Relaxed structures from a DFT study of the I2 stacking fault on (0001) in a random hcp Ru0.917Mo0.083 alloy

They can include metastable forms and reference structures, such as a clean host or a free molecule. Learned potentials proposed many of the starting structures, and made any amorphous part.

The alloy (Mo6Ru66), relaxed in r2SCAN:
72
Lattice="8.1453 -4.7027 0 0 9.4054 0 -1.3576 -0.7838 12.9213" pbc="T T T"
Ru 4.07 -2.342 1.117
Ru 6.798 -2.346 1.104
Ru 0.006 0.009 1.079
Ru 2.717 -0.029 1.103
Ru 5.421 -0.02 1.087
Ru 1.336 2.385 1.079
Ru 4.054 2.353 1.131
Mo 6.773 2.364 1.082
Ru 0.013 4.689 1.108
Ru 2.713 4.702 1.091
Ru 5.426 4.697 1.094
Ru 1.375 7.072 1.103
Ru 6.78 -3.919 3.23
Ru 5.431 -1.564 3.236
Mo 1.358 0.79 3.233
Ru 4.091 0.785 3.227
Ru 6.79 0.787 3.237
Ru -0.01 3.14 3.241
Ru 2.712 3.142 3.235
Ru 5.437 3.132 3.239
Ru 1.354 5.481 3.229
Ru 4.071 5.479 3.236
Ru -0.001 7.834 3.234
Ru 2.715 -1.582 3.252
Ru 6.787 -2.362 5.347
Ru 2.699 0 5.349
Ru 2.71 4.717 5.348
Ru 4.084 -2.36 5.365
Ru -0.013 0.002 5.37
Ru 5.437 -0.003 5.359
Mo 4.055 2.346 5.363
Ru 6.797 2.341 5.352
Ru 1.348 2.356 5.368
Ru -0.001 4.707 5.365
Ru 5.435 4.719 5.356
Ru 1.345 7.044 5.356
Ru 6.779 -3.905 7.522
Mo 2.707 -1.576 7.488
Ru 5.438 -1.556 7.525
Ru 1.345 0.792 7.513
Ru 4.094 0.791 7.521
Ru 6.785 0.785 7.518
Ru -0.008 3.135 7.525
Ru 2.72 3.142 7.529
Ru 5.436 3.133 7.526
Ru 1.363 5.474 7.519
Ru 4.067 5.473 7.518
Ru -0.011 7.84 7.526
Ru 6.802 -2.359 9.649
Ru -0.002 -0.001 9.633
Ru 2.711 0.01 9.631
Ru 5.435 0.007 9.647
Ru 4.067 2.349 9.64
Ru 6.796 2.343 9.638
Ru 1.361 2.35 9.645
Ru 0.004 4.707 9.636
Ru 2.708 4.711 9.65
Ru 5.437 4.705 9.637
Ru 1.352 7.048 9.646
Mo 4.086 -2.36 9.688
Ru 6.767 -3.922 11.779
Ru 2.723 -1.57 11.775
Ru 5.449 -1.547 11.797
Mo 1.361 0.779 11.779
Ru 4.081 0.764 11.771
Ru 6.8 0.777 11.771
Ru 2.727 3.143 11.772
Ru 5.433 3.141 11.764
Ru 0.009 3.163 11.775
Ru 1.356 5.479 11.785
Ru 4.088 5.455 11.794
Ru -0.017 7.835 11.802

The alloy (Mo6Ru66), relaxed in r2SCAN:
72
Lattice="8.1453 -4.7027 0 0 9.4054 0 0 -1.5676 12.9215" pbc="T T T"
Ru 6.798 -3.912 1.015
Ru 2.73 -1.584 1.003
Ru 5.43 -1.566 0.985
Ru 1.334 0.811 1.011
Ru 4.105 0.793 1.028
Ru 6.766 0.789 1.013
Ru 0.011 3.115 1.011
Ru 2.709 3.141 1.019
Ru 5.412 3.114 0.996
Ru 1.38 5.487 1.004
Ru 4.051 5.492 1.008
Mo 0.014 7.846 1.028
Mo 2.704 0.007 3.234
Ru 5.46 -0.019 3.225
Ru 6.793 2.349 3.242
Ru 1.347 2.364 3.25
Ru 4.068 2.368 3.235
Ru 5.425 4.685 3.246
Ru 1.353 7.04 3.246
Ru 8.125 -4.692 3.271
Ru 4.077 -2.371 3.269
Ru 6.8 -2.352 3.253
Ru 8.136 0.009 3.254
Ru 2.72 4.705 3.254
Ru 5.443 -3.14 5.389
Ru 1.354 -0.781 5.4
Ru 4.057 -0.778 5.375
Ru 6.794 -0.784 5.382
Ru 0.006 1.562 5.384
Ru 2.708 1.571 5.39
Mo 5.419 1.564 5.373
Ru 1.355 3.923 5.392
Ru 4.07 3.932 5.385
Ru 6.79 3.929 5.384
Ru 0.007 6.262 5.391
Ru 2.705 6.267 5.38
Ru 8.136 -4.693 7.512
Mo 4.066 -2.359 7.454
Ru 6.795 -2.342 7.503
Ru 2.707 0.008 7.511
Ru 5.447 0.007 7.514
Ru 8.14 0.002 7.508
Ru 6.791 2.346 7.51
Ru 1.348 2.352 7.505
Ru 4.076 2.355 7.51
Ru 2.717 4.692 7.509
Ru 5.426 4.686 7.502
Ru 1.346 7.057 7.513
Mo 5.446 -3.142 9.725
Ru 1.35 -0.779 9.655
Ru 4.075 -0.774 9.672
Ru 6.788 -0.769 9.674
Ru 0.015 1.557 9.672
Ru 2.717 1.574 9.678
Ru 5.422 1.562 9.655
Ru 1.364 3.922 9.662
Ru 4.064 3.926 9.68
Ru 6.795 3.922 9.667
Ru 0.006 6.264 9.691
Ru 2.713 6.259 9.662
Ru 8.134 -4.701 11.795
Ru 4.061 -2.359 11.79
Ru 6.803 -2.345 11.8
Mo 2.709 -0.001 11.79
Ru 5.444 0.006 11.795
Ru 6.786 2.349 11.788
Ru 1.348 2.355 11.797
Ru 4.084 2.353 11.791
Ru 0.006 4.7 11.789
Ru 2.713 4.701 11.796
Ru 5.429 4.684 11.806
Ru 1.362 7.048 11.794

The alloy (Mo6Ru66), relaxed in r2SCAN:
72
Lattice="8.1453 -4.7027 0 0 9.4054 0 1.3576 -0.7838 12.9217" pbc="T T T"
Ru 6.796 -3.909 1.02
Ru 5.431 -1.567 1.014
Ru 8.158 -1.576 1.028
Ru 1.341 0.789 1.026
Ru 4.089 0.784 1.01
Ru 6.781 0.785 1.02
Ru 5.415 3.128 1.021
Mo 8.141 3.134 1.035
Ru 2.715 3.15 1.029
Ru 1.371 5.485 1.021
Ru 4.065 5.489 1.022
Ru 2.716 7.832 1.027
Ru 6.785 -0.774 3.149
Mo 2.732 1.554 3.14
Ru 2.694 6.262 3.148
Ru 5.437 6.262 3.149
Ru 8.128 -3.151 3.158
Ru 4.081 -0.778 3.156
Ru 8.164 1.537 3.162
Ru 5.452 1.564 3.158
Ru 1.342 3.938 3.162
Ru 4.086 3.944 3.175
Ru 6.773 3.956 3.159
Ru 1.347 8.602 3.195
Ru 8.168 -4.703 5.386
Ru 6.805 -2.351 5.409
Ru 2.722 -0.018 5.417
Ru 5.41 0.003 5.367
Ru 8.147 -0.032 5.395
Ru 1.356 2.356 5.4
Ru 4.063 2.372 5.414
Mo 6.769 2.367 5.404
Ru 2.707 4.691 5.408
Ru 5.411 4.709 5.39
Ru 1.366 7.059 5.409
Ru 4.045 7.064 5.391
Mo 5.422 -1.569 7.483
Ru 8.151 -1.558 7.537
Ru 1.351 0.79 7.54
Ru 4.067 0.789 7.542
Ru 6.8 0.788 7.537
Ru 2.709 3.137 7.534
Ru 5.435 3.137 7.54
Ru 8.147 3.131 7.544
Ru 1.352 5.487 7.538
Ru 4.075 5.478 7.536
Ru 6.783 5.474 7.531
Ru 2.706 7.84 7.542
Ru 2.714 0.003 9.64
Ru 2.723 4.702 9.648
Ru 8.16 -4.701 9.653
Mo 6.804 -2.361 9.685
Ru 5.432 0.007 9.663
Ru 8.14 0.009 9.657
Ru 1.375 2.341 9.662
Ru 6.781 2.343 9.652
Ru 4.073 2.356 9.662
Ru 5.421 4.709 9.661
Ru 1.364 7.049 9.674
Ru 4.071 7.038 9.66
Ru 5.418 -1.585 11.814
Ru 8.161 -1.563 11.839
Ru 1.347 0.793 11.815
Mo 4.068 0.787 11.847
Ru 6.811 0.798 11.818
Ru 2.7 3.141 11.816
Ru 5.447 3.143 11.815
Ru 8.142 3.135 11.818
Ru 1.359 5.482 11.81
Ru 4.072 5.487 11.83
Ru 6.787 5.475 11.833
Ru 2.724 7.826 11.811

The alloy (Mo6Ru66), relaxed in r2SCAN:
72
Lattice="8.1453 -4.7027 0 0 9.4054 0 -1.3576 0.7838 12.9222" pbc="T T T"
Ru 6.796 -3.906 1.05
Ru 5.433 -1.567 1.046
Ru 1.335 0.791 1.048
Ru 4.094 0.778 1.047
Ru 6.781 0.784 1.046
Ru 2.712 3.156 1.045
Ru 4.065 5.492 1.046
Ru 0.011 3.128 1.055
Ru 5.415 3.127 1.057
Ru 1.371 5.48 1.051
Mo 0.002 7.84 1.055
Ru 2.72 7.829 1.054
Ru 4.071 -0.803 3.163
Ru 6.789 -0.783 3.167
Ru -0.014 1.579 3.164
Mo 2.728 1.572 3.172
Ru 5.444 1.577 3.164
Ru 1.34 3.921 3.182
Ru 4.081 3.929 3.179
Ru 6.786 3.918 3.173
Ru 0.004 6.265 3.19
Ru 2.711 6.27 3.158
Ru 5.43 6.263 3.176
Ru 1.367 8.607 3.182
Ru 6.802 -3.904 5.315
Ru 2.726 -1.573 5.318
Ru 5.431 -1.561 5.304
Ru 1.325 0.785 5.323
Ru 4.107 0.751 5.31
Ru 6.79 0.773 5.314
Ru 0.005 3.12 5.298
Ru 2.699 3.15 5.32
Mo 5.411 3.118 5.319
Ru 1.384 5.479 5.313
Ru 4.049 5.491 5.305
Ru 0.014 7.847 5.294
Ru 6.762 -2.356 7.546
Mo 2.67 0.043 7.463
Ru 5.449 0.006 7.545
Ru 4.076 2.355 7.545
Ru -0.005 4.73 7.545
Ru 2.731 4.712 7.543
Ru 4.087 7.039 7.549
Ru -0.028 9.398 7.55
Ru 6.802 2.332 7.574
Ru 1.355 2.357 7.574
Ru 5.413 4.72 7.56
Ru 1.349 7.039 7.56
Ru 5.445 -3.134 9.685
Mo 4.081 -0.786 9.704
Ru 6.804 -0.792 9.686
Ru -0.003 1.568 9.678
Ru 2.723 1.572 9.691
Ru 5.418 1.572 9.679
Ru 1.357 3.927 9.689
Ru 4.065 3.912 9.7
Ru 6.786 3.919 9.695
Ru 0.011 6.27 9.688
Ru 2.706 6.27 9.678
Ru 1.359 8.608 9.684
Ru 6.773 -2.336 11.8
Ru 2.701 -0.018 11.808
Ru 5.443 0.003 11.814
Ru 6.79 2.344 11.807
Mo 1.356 2.352 11.833
Ru 4.09 2.362 11.811
Ru -0.017 4.708 11.803
Ru 2.733 4.708 11.801
Ru 5.425 4.704 11.806
Ru 4.074 7.043 11.817
Ru 1.356 7.058 11.812
Ru 0.008 9.39 11.794

The alloy (Mo6Ru66), relaxed in r2SCAN:
72
Lattice="8.1453 -4.7027 0 0 9.4054 0 0 1.5676 12.9205" pbc="T T T"
Ru 5.432 -1.564 1.035
Ru 1.331 0.794 1.04
Ru 4.091 0.779 1.034
Ru 6.784 0.786 1.041
Ru 0.014 3.127 1.041
Ru 5.413 3.124 1.048
Mo 8.144 3.137 1.014
Ru 2.709 3.157 1.026
Ru 1.372 5.485 1.033
Ru 4.067 5.494 1.041
Ru 6.792 5.504 1.037
Ru 2.721 7.831 1.049
Ru 8.133 -3.127 3.209
Ru 4.07 -0.805 3.21
Ru 6.792 -0.782 3.192
Mo 2.718 1.57 3.187
Ru 5.453 1.569 3.191
Ru 8.144 1.563 3.217
Ru 1.341 3.922 3.208
Ru 4.08 3.928 3.207
Ru 6.79 3.912 3.2
Ru 2.713 6.264 3.192
Ru 5.429 6.259 3.198
Ru 1.364 8.607 3.214
Ru 5.436 -1.569 5.314
Ru 1.351 0.786 5.331
Ru 4.063 0.775 5.313
Ru 6.788 0.775 5.334
Ru 0.001 3.132 5.313
Ru 2.706 3.14 5.324
Mo 5.417 3.128 5.324
Ru 1.364 5.484 5.326
Ru 4.072 5.498 5.328
Ru 6.791 5.497 5.329
Ru 0.004 7.832 5.32
Ru 2.713 7.83 5.326
Ru 2.722 1.586 7.44
Ru 8.136 -3.125 7.458
Mo 4.047 -0.813 7.45
Ru 6.801 -0.798 7.452
Ru 5.451 1.577 7.479
Ru 8.13 1.573 7.452
Ru 1.346 3.908 7.471
Ru 4.069 3.921 7.481
Ru 6.784 3.916 7.452
Ru 2.699 6.27 7.452
Ru 5.435 6.26 7.458
Ru 1.343 8.615 7.462
Ru 6.79 -2.359 9.689
Ru 2.704 0.013 9.695
Mo 5.469 0.028 9.725
Ru 1.345 2.341 9.689
Ru 4.084 2.355 9.684
Ru 6.791 2.355 9.689
Ru 0.022 4.699 9.706
Ru 2.725 4.721 9.699
Ru 5.401 4.699 9.7
Ru 4.061 7.041 9.706
Ru 1.375 7.063 9.691
Ru 0.018 9.421 9.725
Ru 5.428 -1.573 11.838
Ru 8.133 -1.557 11.822
Ru 1.37 0.772 11.827
Ru 4.062 0.767 11.847
Ru 6.796 0.786 11.842
Mo 2.717 3.134 11.848
Ru 5.445 3.144 11.828
Ru 1.342 5.493 11.827
Ru 4.09 5.492 11.84
Ru 6.778 5.489 11.84
Ru 0.002 7.831 11.836
Ru 2.717 7.841 11.833

The alloy (Mo6Ru66), relaxed in r2SCAN:
72
Lattice="8.1453 -4.7027 0 0 9.4054 0 1.3576 0.7838 12.9206" pbc="T T T"
Ru 5.436 -1.567 1.081
Ru 8.152 -1.574 1.059
Ru 1.34 0.79 1.067
Ru 4.08 0.777 1.075
Ru 6.785 0.777 1.055
Ru 5.414 3.127 1.066
Mo 8.145 3.133 1.05
Ru 2.71 3.151 1.052
Ru 1.367 5.482 1.074
Ru 4.072 5.495 1.062
Ru 6.791 5.5 1.073
Ru 2.719 7.837 1.07
Ru 8.137 -3.13 3.196
Ru 4.072 -0.804 3.21
Ru 6.794 -0.779 3.177
Mo 2.715 1.577 3.155
Ru 5.458 1.574 3.186
Ru 8.146 1.566 3.188
Ru 1.342 3.923 3.199
Ru 4.08 3.931 3.187
Ru 6.792 3.913 3.179
Ru 2.716 6.266 3.186
Ru 5.427 6.265 3.183
Ru 1.368 8.615 3.199
Ru 8.143 -1.574 5.341
Ru 4.052 0.784 5.336
Ru 8.153 3.127 5.337
Ru 4.069 5.5 5.343
Ru 5.442 -1.573 5.354
Ru 1.348 0.789 5.373
Ru 6.791 0.778 5.352
Ru 2.706 3.137 5.354
Mo 5.417 3.128 5.364
Ru 1.359 5.491 5.363
Ru 6.793 5.503 5.352
Ru 2.703 7.828 5.351
Ru 8.136 -3.128 7.48
Mo 4.073 -0.786 7.457
Ru 6.788 -0.774 7.479
Ru 2.705 1.576 7.455
Ru 5.44 1.563 7.486
Ru 8.14 1.571 7.467
Ru 1.353 3.921 7.475
Ru 4.068 3.926 7.478
Ru 6.798 3.922 7.461
Ru 2.716 6.262 7.477
Ru 5.424 6.257 7.474
Ru 1.344 8.627 7.478
Ru 8.173 -1.562 9.6
Ru 1.375 0.776 9.608
Ru 4.06 0.786 9.614
Ru 6.792 0.792 9.624
Ru 2.704 3.141 9.608
Ru 5.437 3.148 9.573
Ru 8.142 3.129 9.61
Ru 1.352 5.476 9.596
Ru 4.059 5.476 9.617
Ru 6.785 5.477 9.615
Ru 2.705 7.847 9.609
Mo 5.464 -1.588 9.67
Ru 6.798 -2.362 11.844
Ru 2.733 -0.018 11.808
Ru 1.337 2.339 11.839
Ru 6.804 2.351 11.85
Ru 2.695 4.724 11.847
Ru 5.441 4.727 11.843
Ru 5.443 -0.001 11.861
Ru 8.14 -0.006 11.853
Mo 4.093 2.349 11.869
Ru 8.139 4.72 11.857
Ru 1.363 7.04 11.85
Ru 4.045 7.053 11.864

The alloy (Mo6Ru66), relaxed in r2SCAN:
72
Lattice="8.1434 -4.7016 0 0 9.4032 0 -1.3572 -0.7836 12.926" pbc="T T T"
Mo -0.039 -0.021 1.034
Ru 4.069 -2.363 1.11
Ru 6.783 -2.334 1.097
Ru 2.721 0.001 1.09
Ru 5.437 -0.003 1.13
Ru 6.774 2.34 1.096
Ru 1.36 2.358 1.107
Ru 4.055 2.35 1.088
Ru 0.001 4.706 1.098
Ru 2.711 4.703 1.106
Ru 5.418 4.704 1.114
Ru 1.376 7.047 1.1
Ru 6.784 -3.904 3.23
Ru 2.705 -1.572 3.233
Ru 5.435 -1.573 3.233
Ru 4.079 0.798 3.237
Ru 6.796 0.79 3.238
Ru -0.009 3.139 3.237
Ru 2.729 3.133 3.234
Ru 5.434 3.129 3.231
Ru 1.354 5.494 3.236
Ru 0.007 7.825 3.232
Mo 1.365 0.789 3.266
Ru 4.074 5.483 3.252
Ru 4.061 -2.347 5.348
Ru 4.075 2.356 5.35
Ru 6.794 -2.362 5.36
Ru -0.016 -0.003 5.352
Ru 2.724 -0.015 5.371
Mo 5.427 -0.001 5.36
Ru 1.354 2.366 5.379
Ru 6.78 2.363 5.367
Ru 0.014 4.7 5.35
Ru 2.704 4.704 5.352
Ru 5.432 4.692 5.357
Ru 1.361 7.051 5.365
Ru 6.797 -3.901 7.532
Ru 2.702 -1.572 7.531
Ru 5.443 -1.562 7.527
Ru 1.356 0.778 7.502
Ru 4.072 0.796 7.533
Ru 6.794 0.784 7.537
Ru -0.016 3.142 7.522
Ru 2.727 3.124 7.524
Ru 5.427 3.122 7.518
Ru 1.353 5.485 7.523
Mo 4.079 5.478 7.531
Ru 0.004 7.831 7.521
Ru 6.781 -2.359 9.645
Ru -0.005 -0.006 9.641
Ru 2.725 -0.006 9.645
Ru 5.421 -0.002 9.649
Mo 1.355 2.352 9.648
Ru 4.075 2.352 9.64
Ru 6.782 2.354 9.644
Ru 5.437 4.695 9.643
Ru 1.359 7.049 9.632
Ru 4.063 -2.347 9.659
Ru 0.007 4.705 9.656
Ru 2.709 4.71 9.666
Ru 6.804 -3.899 11.786
Mo 2.705 -1.569 11.8
Ru 5.454 -1.558 11.787
Ru 1.341 0.781 11.801
Ru 4.065 0.805 11.773
Ru 6.784 0.788 11.772
Ru -0.02 3.147 11.787
Ru 2.73 3.128 11.801
Ru 5.427 3.122 11.796
Ru 1.353 5.479 11.794
Ru 4.086 5.47 11.767
Ru 0 7.831 11.77

The alloy (Mo6Ru66), relaxed in r2SCAN:
72
Lattice="8.1434 -4.7016 0 0 9.4032 0 0 -1.5672 12.9247" pbc="T T T"
Ru 6.784 -3.915 1.001
Ru 2.709 -1.608 1.013
Ru 5.434 -1.558 1.019
Ru 8.118 -1.567 1.02
Mo 1.329 0.786 0.994
Ru 4.101 0.816 1.04
Ru 6.764 0.783 0.996
Ru 2.731 3.148 0.994
Ru 5.432 3.127 1.007
Ru 1.374 5.502 1.011
Ru 4.057 5.5 1.008
Ru 0.004 7.823 1.009
Ru 8.13 -4.709 3.241
Ru 4.082 -2.35 3.242
Ru 6.806 -2.365 3.231
Ru 5.424 0 3.231
Ru 4.068 2.357 3.249
Ru 2.694 4.697 3.25
Mo 2.756 -0.017 3.278
Ru 6.784 2.35 3.25
Ru 1.339 2.379 3.266
Ru 0.026 4.699 3.251
Ru 5.447 4.691 3.276
Ru 1.345 7.041 3.254
Ru 5.418 -3.132 5.382
Ru 1.347 -0.788 5.396
Ru 4.076 -0.798 5.394
Mo 6.786 -0.784 5.391
Ru 0.006 1.555 5.378
Ru 2.71 1.572 5.403
Ru 5.432 1.572 5.378
Ru 8.14 1.577 5.386
Ru 1.37 3.915 5.385
Ru 4.061 3.921 5.384
Ru 6.796 3.911 5.392
Ru 2.719 6.27 5.388
Ru 4.062 -2.354 7.529
Ru 6.8 -2.347 7.508
Ru 0.009 0.012 7.522
Ru 2.711 -0.007 7.496
Ru 5.433 0.009 7.514
Ru 4.085 2.338 7.506
Ru 6.781 2.337 7.509
Ru 1.341 2.356 7.515
Ru 0.007 4.698 7.514
Ru 2.708 4.705 7.505
Mo 5.43 4.691 7.489
Ru 1.361 7.05 7.507
Ru 5.42 -3.13 9.696
Ru 8.138 -3.137 9.669
Ru 1.349 -0.79 9.679
Ru 4.085 -0.789 9.665
Ru 6.782 -0.783 9.666
Mo 2.711 1.578 9.679
Ru 5.442 1.569 9.682
Ru 8.134 1.572 9.676
Ru 1.362 3.927 9.685
Ru 4.067 3.934 9.686
Ru 6.789 3.911 9.677
Ru 2.716 6.267 9.658
Mo 4.052 -2.342 11.816
Ru 6.801 -2.341 11.799
Ru 0.001 0.008 11.793
Ru 2.702 0.003 11.797
Ru 5.435 0.005 11.788
Ru 8.141 -0.005 11.79
Ru 1.348 2.354 11.804
Ru 4.084 2.352 11.803
Ru 6.784 2.353 11.813
Ru 2.712 4.693 11.8
Ru 5.427 4.692 11.788
Ru 1.352 7.052 11.793

The alloy (Mo6Ru66), relaxed in r2SCAN:
72
Lattice="8.1434 -4.7016 0 0 9.4032 0 1.3572 -0.7836 12.9259" pbc="T T T"
Ru 5.435 -1.573 1.014
Ru 8.145 -1.565 1.03
Mo 1.355 0.774 1.005
Ru 4.076 0.781 1.039
Ru 6.785 0.781 1.016
Ru 2.708 3.147 1.009
Ru 5.425 3.129 1.032
Ru 8.133 3.129 1.018
Ru 1.356 5.49 1.023
Ru 4.072 5.492 1.022
Ru 6.775 5.481 1.024
Ru 2.715 7.832 1.03
Ru 4.081 -0.802 3.139
Ru 1.357 3.919 3.141
Ru 4.068 3.917 3.146
Ru 5.44 -3.115 3.161
Ru 8.128 -3.122 3.164
Ru 6.773 -0.793 3.16
Mo 2.765 1.61 3.235
Ru 5.456 1.578 3.169
Ru 8.159 1.586 3.151
Ru 6.809 3.918 3.156
Ru 2.699 6.251 3.165
Ru 1.343 8.603 3.171
Ru 8.168 -4.703 5.394
Ru 6.778 -2.353 5.39
Ru 2.701 -0.018 5.408
Ru 5.422 0.005 5.393
Mo 8.122 -0.002 5.412
Ru 1.337 2.323 5.401
Ru 4.075 2.35 5.422
Ru 6.778 2.366 5.392
Ru 2.723 4.703 5.387
Ru 5.414 4.703 5.393
Ru 4.067 7.039 5.415
Ru 1.376 7.055 5.405
Ru 2.714 -1.566 7.549
Ru 5.422 -1.564 7.533
Ru 8.154 -1.557 7.548
Ru 1.367 0.79 7.549
Ru 4.069 0.772 7.546
Ru 6.787 0.789 7.537
Ru 2.702 3.143 7.535
Ru 5.443 3.131 7.542
Ru 8.142 3.122 7.532
Ru 1.361 5.481 7.537
Ru 4.066 5.483 7.532
Mo 6.788 5.477 7.526
Mo 4.068 2.36 9.635
Ru 4.081 7.043 9.647
Ru 6.78 -2.35 9.669
Ru 2.708 -0.005 9.679
Ru 5.444 -0.007 9.655
Ru 8.14 0.004 9.658
Ru 1.351 2.344 9.666
Ru 6.799 2.35 9.669
Ru 2.72 4.711 9.669
Ru 5.424 4.718 9.673
Ru 8.15 4.69 9.657
Ru 1.35 7.053 9.657
Mo 5.415 -1.562 11.838
Ru 8.16 -1.558 11.832
Ru 1.349 0.794 11.824
Ru 4.06 0.791 11.836
Ru 6.796 0.794 11.821
Ru 2.703 3.138 11.818
Ru 5.446 3.135 11.835
Ru 8.137 3.133 11.836
Ru 1.354 5.481 11.823
Ru 4.07 5.475 11.836
Ru 6.783 5.473 11.816
Ru 2.705 7.833 11.818

The alloy (Mo6Ru66), relaxed in r2SCAN:
72
Lattice="8.1434 -4.7016 0 0 9.4032 0 -1.3572 0.7836 12.9252" pbc="T T T"
Ru 5.434 -1.569 1.048
Mo 1.345 0.771 1.03
Ru 2.712 3.151 1.038
Ru -0.014 7.832 1.043
Ru 2.723 -1.57 1.053
Ru 4.082 0.778 1.055
Ru 6.786 0.781 1.059
Ru 0.009 3.139 1.05
Ru 5.432 3.132 1.053
Ru 1.365 5.486 1.057
Ru 4.069 5.491 1.055
Ru 6.776 5.476 1.056
Ru 4.072 -0.789 3.171
Ru 6.792 -0.782 3.169
Ru -0.01 1.577 3.172
Mo 2.717 1.577 3.22
Ru 5.444 1.576 3.175
Ru 1.346 3.919 3.178
Ru 4.084 3.918 3.162
Ru 6.79 3.914 3.18
Ru 0.003 6.274 3.171
Ru 2.716 6.264 3.174
Ru 5.429 6.264 3.169
Ru 1.359 8.607 3.175
Ru 2.702 -1.559 5.306
Ru 5.442 -1.577 5.294
Ru 1.355 0.755 5.291
Ru 4.072 0.768 5.339
Mo 6.79 0.764 5.311
Ru 0.003 3.128 5.325
Ru 5.406 3.144 5.309
Ru 2.734 3.158 5.32
Ru 1.379 5.49 5.313
Ru 4.077 5.479 5.304
Ru 6.774 5.483 5.321
Ru 0.005 7.843 5.319
Mo 4.078 -2.343 7.539
Ru 1.36 2.353 7.545
Ru 4.068 2.35 7.54
Ru 2.711 4.698 7.54
Ru 1.332 7.041 7.544
Ru 6.808 -2.346 7.554
Ru 2.716 0.004 7.574
Ru 5.427 0.015 7.555
Ru 6.785 2.363 7.561
Ru 0.004 4.696 7.553
Ru 5.446 4.692 7.557
Ru -0.028 9.395 7.559
Ru 4.072 -0.788 9.699
Ru 6.772 -0.787 9.681
Ru -0.004 1.566 9.701
Ru 2.727 1.568 9.682
Ru 5.426 1.569 9.703
Mo 1.357 3.925 9.682
Ru 4.076 3.917 9.686
Ru 6.78 3.919 9.687
Ru 0 6.282 9.693
Ru 2.71 6.284 9.692
Ru 5.426 6.262 9.689
Ru 1.358 8.616 9.681
Ru 6.78 -2.336 11.801
Mo 2.705 0.001 11.811
Ru 5.444 0.011 11.824
Ru 6.784 2.348 11.815
Ru 1.344 2.356 11.831
Ru 4.082 2.366 11.802
Ru -0.012 4.704 11.808
Ru 2.731 4.704 11.815
Ru 5.424 4.699 11.823
Ru 1.353 7.041 11.819
Ru 4.069 7.04 11.809
Ru -0.01 9.401 11.799

The alloy (Mo6Ru66), relaxed in r2SCAN:
72
Lattice="8.1434 -4.7016 0 0 9.4032 0 0 1.5672 12.927" pbc="T T T"
Ru 5.432 -1.569 1.037
Mo 1.348 0.774 0.988
Ru 4.076 0.778 1.039
Ru 6.783 0.779 1.043
Ru 0.009 3.146 1.041
Ru 5.433 3.139 1.043
Ru 8.128 3.134 1.031
Ru 2.711 3.152 1.023
Ru 1.358 5.484 1.036
Ru 4.069 5.491 1.046
Ru 6.773 5.476 1.044
Ru 2.718 7.834 1.041
Ru 8.135 -3.125 3.194
Ru 4.066 -0.793 3.187
Ru 6.793 -0.788 3.196
Ru 5.443 1.578 3.198
Ru 1.345 3.919 3.202
Ru 4.085 3.914 3.189
Ru 6.792 3.909 3.199
Ru 0.007 6.275 3.201
Ru 2.713 6.27 3.197
Ru 5.428 6.269 3.219
Ru 1.36 8.608 3.217
Mo 2.719 1.576 3.263
Ru 5.418 -1.567 5.318
Ru 1.346 0.779 5.316
Ru 4.078 0.77 5.336
Mo 6.788 0.781 5.327
Ru 0.01 3.128 5.332
Ru 5.435 3.145 5.322
Ru 8.137 3.146 5.337
Ru 2.714 3.152 5.324
Ru 1.366 5.48 5.323
Ru 4.07 5.485 5.323
Ru 6.784 5.478 5.331
Ru 2.723 7.838 5.321
Ru 2.719 1.571 7.447
Ru 2.695 6.288 7.448
Ru 4.058 -0.774 7.466
Ru 6.809 -0.793 7.472
Ru 0.001 1.575 7.464
Ru 5.424 1.584 7.484
Ru 1.334 3.921 7.46
Ru 4.078 3.899 7.464
Ru 6.785 3.897 7.455
Ru 0.012 6.259 7.468
Mo 5.421 6.256 7.476
Ru 1.363 8.602 7.464
Ru 6.792 -2.357 9.704
Ru 2.703 -0.007 9.694
Ru 5.45 -0.001 9.692
Ru 8.132 -0.004 9.702
Ru 1.349 2.339 9.727
Ru 4.091 2.348 9.677
Ru 6.767 2.341 9.716
Mo 2.742 4.731 9.678
Ru 5.443 4.69 9.725
Ru 1.361 7.073 9.712
Ru 4.07 7.086 9.714
Ru 0.002 9.405 9.696
Ru 5.424 -1.574 11.849
Ru 8.133 -1.561 11.835
Ru 1.348 0.775 11.831
Mo 4.066 0.783 11.843
Ru 6.793 0.789 11.845
Ru 2.706 3.142 11.844
Ru 5.433 3.142 11.84
Ru 8.14 3.132 11.847
Ru 1.353 5.485 11.838
Ru 4.079 5.486 11.839
Ru 6.788 5.486 11.847
Ru 2.71 7.82 11.838
